Relaxed point defects in GaGeTe (R-3m)

Each is one defect in a periodic cell, named by the atoms that it adds and removes. Nearby atoms may have rearranged, and its site needn't be the most stable one. Unless it was free, the lattice is the bulk crystal's, which may come from another functional.

One interstitial Ge atom (Ga32Ge33Te32, charge +2), relaxed in r2SCAN+rVV10:
97
Lattice="8.0993 -4.6761 -11.6913 0 9.3522 -11.6913 8.0993 4.6761 11.6913" pbc="T T T"
Te 8.107 4.67 -19.372
Te 6.067 5.855 -15.795
Te 8.095 2.349 -15.709
Te 10.115 5.848 -15.713
Ga 8.083 -2.331 -14.535
Ga 10.111 1.124 -14.457
Ga 4.033 4.684 -14.535
Ga 8.039 4.716 -14.459
Ga 12.185 4.719 -14.461
Ga 2.014 8.192 -14.535
Ga 6.061 8.204 -14.536
Ga 14.167 8.205 -14.536
Ge 8.097 -2.331 -12.107
Ge 6.083 1.176 -12.077
Ge 4.053 4.67 -12.108
Ge 2.025 8.183 -12.11
Ge 6.084 8.186 -12.109
Ge 10.123 8.174 -12.079
Ge 14.165 8.183 -12.108
Ge 10.122 1.166 -12.043
Ge 8.09 4.682 -12.044
Ge 12.152 4.682 -12.046
Ge 8.097 -0.01 -11.272
Ge 6.065 3.507 -11.272
Ge 10.123 3.509 -11.271
Ge 4.059 7.011 -11.338
Ge 8.095 7.023 -11.273
Ge 12.156 7.022 -11.273
Ga 4.112 6.979 -8.923
Ga 8.102 -0.008 -8.844
Ga 6.088 3.489 -8.845
Ga 10.135 3.503 -8.846
Ga 8.116 7.009 -8.845
Ga 12.153 7.011 -8.844
Te 2.033 5.846 -7.673
Te 4.055 9.344 -7.67
Te 6.076 -1.166 -7.565
Te 10.134 -1.178 -7.583
Te 4.068 2.324 -7.565
Te 8.112 2.329 -7.582
Te 12.153 2.329 -7.581
Te 6.082 5.837 -7.585
Te 10.132 5.841 -7.58
Te 14.184 5.836 -7.586
Te 8.118 9.341 -7.565
Te 12.146 9.346 -7.567
Ge 2.026 8.174 -5.844
Te 4.037 0.013 -4.108
Te 8.081 0.015 -4.125
Te 12.149 0.021 -4.12
Te 2.014 3.519 -4.105
Te 6.073 3.506 -4.124
Te 10.115 3.517 -4.091
Te 14.157 3.504 -4.119
Te 8.102 7.022 -4.124
Te 12.13 7.028 -4.124
Te 6.064 10.533 -4.104
Te 10.116 10.529 -4.109
Te 4.041 7.023 -4.006
Ga 10.115 -1.042 -2.82
Ga 4.046 2.349 -2.845
Ga 8.09 2.346 -2.832
Ga 12.136 2.348 -2.829
Ga 6.169 5.795 -2.814
Ga 14.058 5.794 -2.817
Ga 10.115 5.856 -2.831
Ga 8.095 9.357 -2.846
Ge 4.052 2.35 -0.416
Ge 8.096 2.339 -0.4
Ge 12.149 2.339 -0.399
Ge 10.123 5.85 -0.399
Ge 6.063 5.853 -0.383
Ge 8.092 9.346 -0.417
Ge 2.027 1.173 0.357
Ge 6.066 1.164 0.388
Ge 10.125 1.166 0.4
Ge 14.185 1.163 0.385
Ge 4.052 4.67 0.419
Ge 8.099 4.677 0.401
Ge 12.152 4.677 0.401
Ge 6.082 8.185 0.418
Ge 10.125 8.195 0.389
Ge 8.096 11.687 0.355
Ga 2.037 1.215 2.772
Ga 6.188 1.221 2.82
Ga 10.133 1.16 2.832
Ga 14.081 1.221 2.816
Ga 4.066 4.671 2.847
Ga 8.111 4.668 2.831
Ga 12.158 4.669 2.834
Ga 10.134 8.055 2.821
Ga 6.08 8.165 2.845
Ga 8.06 11.654 2.769
Te 6.091 3.512 4.122
Te 10.133 3.499 4.092
Te 8.098 6.996 4.121
Te 8.094 4.687 7.582

Ge in place of one Ga atom (Ga31Ge33Te32, charge +1), relaxed in r2SCAN+rVV10:
96
Lattice="8.0993 -4.6761 -11.6913 0 9.3522 -11.6913 8.0993 4.6761 11.6913" pbc="T T T"
Te 8.104 4.674 -19.297
Te 8.093 2.369 -15.737
Te 6.074 5.85 -15.733
Te 10.103 5.845 -15.745
Ga 8.085 -2.329 -14.52
Ga 10.154 1.163 -14.499
Ge 8.085 4.693 -14.476
Ga 12.179 4.659 -14.5
Ga 2.004 8.198 -14.52
Ga 14.16 8.195 -14.523
Ge 8.097 -2.34 -12.096
Ge 6.073 1.155 -12.082
Ge 10.127 1.152 -12.08
Ge 4.028 4.689 -12.081
Ge 12.169 4.684 -12.081
Ge 2.014 8.191 -12.097
Ge 6.054 8.199 -12.08
Ge 10.136 8.197 -12.082
Ge 14.177 8.191 -12.1
Ge 8.097 4.677 -11.999
Ge 8.1 -0.01 -11.284
Ge 6.042 3.495 -11.298
Ge 10.155 3.492 -11.298
Ge 4.035 7.024 -11.284
Ge 8.096 7.049 -11.299
Ge 12.16 7.021 -11.289
Ga 8.111 -0.015 -8.859
Ga 6.093 3.503 -8.865
Ga 10.132 3.505 -8.865
Ga 4.055 7.01 -8.858
Ga 8.112 6.998 -8.865
Ga 12.164 7.009 -8.863
Te 6.08 -1.177 -7.6
Te 10.136 -1.178 -7.599
Te 4.06 2.334 -7.62
Te 8.109 2.335 -7.612
Te 12.157 2.337 -7.615
Te 2.026 5.842 -7.6
Te 6.085 5.84 -7.611
Te 10.132 5.84 -7.607
Te 14.184 5.842 -7.601
Te 8.108 9.343 -7.621
Te 12.16 9.348 -7.603
Te 4.054 9.351 -7.6
Te 4.034 0.005 -4.103
Te 8.09 0.016 -4.097
Te 12.138 0.005 -4.105
Te 2.006 3.523 -4.104
Te 6.068 3.514 -4.107
Te 10.113 3.519 -4.104
Te 14.174 3.522 -4.106
Te 4.052 7.018 -4.093
Te 8.092 7.022 -4.102
Te 12.137 7.023 -4.095
Te 6.059 10.53 -4.107
Te 10.117 10.539 -4.109
Ga 6.062 -1.103 -2.807
Ga 10.108 -1.108 -2.81
Ga 4.044 2.358 -2.836
Ga 8.087 2.364 -2.828
Ga 12.132 2.356 -2.838
Ga 6.078 5.844 -2.827
Ga 10.102 5.849 -2.827
Ga 14.124 5.838 -2.81
Ga 12.089 9.343 -2.809
Ga 8.089 9.355 -2.835
Ge 4.043 2.338 -0.409
Ge 8.098 2.34 -0.404
Ge 12.152 2.338 -0.412
Ge 6.076 5.846 -0.403
Ge 10.125 5.848 -0.403
Ge 8.098 9.362 -0.409
Ge 2.023 1.171 0.4
Ge 6.071 1.183 0.406
Ge 10.127 1.181 0.401
Ge 14.174 1.172 0.398
Ge 4.061 4.669 0.405
Ge 8.102 4.676 0.397
Ge 12.143 4.67 0.399
Ge 6.089 8.179 0.405
Ge 10.112 8.181 0.405
Ge 8.097 11.694 0.399
Ga 2.034 1.162 2.823
Ga 6.08 1.171 2.831
Ga 10.143 1.168 2.825
Ga 14.184 1.163 2.821
Ga 4.066 4.663 2.83
Ga 8.113 4.67 2.823
Ga 12.159 4.662 2.824
Ga 6.096 8.178 2.829
Ga 10.127 8.179 2.829
Ga 8.109 11.687 2.823
Te 6.09 3.507 4.095
Te 10.131 3.506 4.091
Te 8.109 7.004 4.096
Te 8.085 4.687 7.592

One interstitial Ga atom (Ga33Ge32Te32, charge +1), relaxed in r2SCAN+rVV10:
97
Lattice="8.0993 -4.6761 -11.6913 0 9.3522 -11.6913 8.0993 4.6761 11.6913" pbc="T T T"
Te 8.117 4.671 -19.274
Te 8.082 2.341 -15.796
Te 6.065 5.852 -15.802
Te 10.087 5.834 -15.71
Ga 8.083 -2.333 -14.532
Ga 6.045 1.182 -14.537
Ga 10.11 1.176 -14.534
Ga 8.018 4.639 -14.485
Ga 12.135 4.648 -14.483
Ga 4.039 4.672 -14.544
Ga 2.009 8.183 -14.537
Ga 6.067 8.186 -14.536
Ga 10.086 8.202 -14.478
Ga 14.188 8.203 -14.482
Ge 8.09 -2.339 -12.105
Ge 6.06 1.178 -12.107
Ge 10.119 1.175 -12.106
Ge 4.049 4.666 -12.111
Ge 8.091 4.675 -12.059
Ge 12.147 4.672 -12.062
Ge 2.02 8.178 -12.109
Ge 6.077 8.178 -12.109
Ge 10.121 8.186 -12.057
Ge 14.175 8.186 -12.061
Ge 8.091 0.004 -11.326
Ge 6.066 3.502 -11.271
Ge 10.123 3.5 -11.276
Ge 4.052 7.006 -11.324
Ge 8.093 7.016 -11.275
Ge 12.151 7.012 -11.27
Ga 8.035 0.037 -8.899
Ga 4.06 6.93 -8.898
Ga 6.074 3.501 -8.837
Ga 10.132 3.499 -8.847
Ga 8.109 7.014 -8.848
Ga 12.161 7.013 -8.843
Te 10.098 -1.151 -7.684
Te 4.061 9.32 -7.673
Te 6.082 -1.172 -7.577
Te 4.061 2.331 -7.558
Te 8.106 2.335 -7.58
Te 12.161 2.329 -7.582
Te 2.036 5.838 -7.585
Te 6.087 5.847 -7.58
Te 10.131 5.838 -7.587
Te 14.189 5.838 -7.589
Te 8.099 9.353 -7.58
Te 12.16 9.358 -7.584
Te 4.038 -0.007 -4.107
Te 8.099 -0.003 -4.112
Te 2.009 3.514 -4.103
Te 6.068 3.513 -4.105
Te 10.111 3.503 -4.111
Te 14.162 3.514 -4.107
Te 4.037 7.023 -4.11
Te 8.092 7.017 -4.112
Te 12.138 7.022 -4.134
Te 10.116 10.524 -4.115
Te 12.138 0.032 -4.019
Te 6.099 10.503 -4.006
Ga 10.125 5.85 -2.855
Ga 4.037 2.339 -2.849
Ga 8.089 2.337 -2.844
Ga 12.139 2.422 -2.794
Ga 6.065 5.852 -2.845
Ga 8.163 9.315 -2.792
Ge 4.046 2.339 -0.422
Ge 8.104 2.336 -0.416
Ge 12.146 2.346 -0.368
Ge 6.075 5.85 -0.416
Ge 10.133 5.85 -0.422
Ge 8.107 9.347 -0.365
Ge 2.023 1.165 0.369
Ge 6.076 1.167 0.366
Ge 10.121 1.174 0.418
Ge 14.178 1.173 0.418
Ge 4.05 4.679 0.37
Ge 8.107 4.677 0.367
Ge 12.149 4.686 0.42
Ge 6.078 8.176 0.414
Ge 10.138 8.174 0.415
Ge 8.107 11.691 0.413
Ga 2.01 1.149 2.79
Ga 6.113 1.15 2.787
Ga 10.131 1.165 2.845
Ga 14.189 1.168 2.846
Ga 4.062 4.703 2.792
Ga 8.179 4.712 2.793
Ga 6.089 8.176 2.841
Ga 10.153 8.17 2.845
Ga 8.115 11.685 2.84
Ga 12.16 4.68 2.853
Te 6.111 3.518 4.019
Te 10.133 3.5 4.11
Te 8.116 7.01 4.104
Ga 4.049 2.337 5.845
Te 8.081 4.68 7.583

Ga in place of one Ge atom (Ga33Ge31Te32, charge -1), relaxed in r2SCAN+rVV10:
96
Lattice="8.0993 -4.6761 -11.6913 0 9.3522 -11.6913 8.0993 4.6761 11.6913" pbc="T T T"
Te 8.108 4.668 -19.296
Te 8.089 2.333 -15.817
Te 6.054 5.861 -15.826
Te 10.127 5.865 -15.82
Ga 8.087 -2.333 -14.514
Ga 6.082 1.191 -14.511
Ga 10.092 1.196 -14.509
Ga 4.069 4.69 -14.51
Ga 8.087 4.69 -14.491
Ga 12.109 4.692 -14.508
Ga 2.017 8.19 -14.511
Ga 6.073 8.169 -14.512
Ga 10.11 8.174 -14.512
Ga 14.165 8.194 -14.512
Ge 8.101 -2.336 -12.089
Ge 6.061 1.18 -12.084
Ge 10.129 1.189 -12.082
Ge 4.065 4.655 -12.083
Ga 8.093 4.679 -12.086
Ge 12.132 4.659 -12.081
Ge 2.037 8.175 -12.086
Ge 6.1 8.179 -12.084
Ge 10.108 8.188 -12.084
Ge 14.17 8.179 -12.087
Ge 8.099 0.007 -11.303
Ge 6.101 3.511 -11.298
Ge 10.095 3.522 -11.296
Ge 4.07 7.001 -11.299
Ge 8.108 6.988 -11.299
Ge 12.14 7.006 -11.301
Ga 8.11 0.001 -8.878
Ga 6.063 3.482 -8.883
Ga 10.155 3.485 -8.88
Ga 4.08 6.993 -8.875
Ga 8.114 7.026 -8.883
Ga 12.145 6.995 -8.876
Te 6.087 -1.179 -7.604
Te 10.125 -1.177 -7.606
Te 4.042 2.323 -7.574
Te 8.106 2.332 -7.606
Te 12.168 2.325 -7.573
Te 2.04 5.84 -7.605
Te 6.094 5.831 -7.606
Te 10.127 5.833 -7.601
Te 14.176 5.841 -7.605
Te 4.059 9.335 -7.605
Te 12.159 9.337 -7.603
Te 8.109 9.359 -7.576
Te 4.048 0.01 -4.072
Te 8.094 0.006 -4.092
Te 12.14 0.011 -4.076
Te 2.02 3.516 -4.072
Te 6.065 3.514 -4.076
Te 10.116 3.514 -4.076
Te 14.16 3.512 -4.075
Te 4.037 7.023 -4.089
Te 8.09 7.023 -4.076
Te 12.143 7.019 -4.089
Te 6.064 10.523 -4.069
Te 10.119 10.52 -4.07
Ga 4.035 2.346 -2.809
Ga 8.087 2.338 -2.818
Ga 12.138 2.346 -2.811
Ga 6.052 5.86 -2.819
Ga 10.12 5.859 -2.818
Ga 8.088 9.364 -2.808
Ge 4.054 2.341 -0.383
Ge 8.097 2.339 -0.393
Ge 12.143 2.341 -0.385
Ge 6.07 5.847 -0.393
Ge 10.122 5.845 -0.393
Ge 8.098 9.346 -0.382
Ge 2.026 1.163 0.401
Ge 6.073 1.16 0.398
Ge 10.126 1.166 0.404
Ge 14.175 1.166 0.401
Ge 4.039 4.679 0.4
Ge 8.096 4.676 0.408
Ge 12.152 4.675 0.405
Ge 6.067 8.189 0.399
Ge 10.13 8.187 0.398
Ge 8.103 11.69 0.402
Ga 2.042 1.159 2.826
Ga 6.093 1.151 2.825
Ga 10.132 1.154 2.831
Ga 14.18 1.159 2.826
Ga 4.055 4.676 2.827
Ga 8.11 4.665 2.835
Ga 12.162 4.674 2.832
Ga 6.077 8.171 2.826
Ga 10.142 8.17 2.825
Ga 8.111 11.674 2.827
Te 6.074 3.496 4.087
Te 10.137 3.497 4.093
Te 8.106 7.011 4.088
Te 8.096 4.679 7.603
